Relaxed crystal structures

Zr5Ge2C3 (R-3m), relaxed in r2SCAN:
{"group": "R-3m", "cell": {"a": 3.35, "c": 49.024}, "sites": [["Zr", "3a", 0, 0, 0], ["Zr", "6c", 0, 0, 0.1925], ["Zr", "6c", 0, 0, 0.2803], ["C", "3b", 0, 0, 0.5], ["C", "6c", 0, 0, 0.3619], ["Ge", "6c", 0, 0, 0.0969]]}

Zr5C3As2 (R-3m), relaxed in PBEsol:
{"group": "R-3m", "cell": {"a": 3.4, "c": 45.894}, "sites": [["Zr", "3a", 0, 0, 0], ["Zr", "6c", 0, 0, 0.194], ["Zr", "6c", 0, 0, 0.2777], ["C", "3b", 0, 0, 0.5], ["C", "6c", 0, 0, 0.3632], ["As", "6c", 0, 0, 0.0976]]}
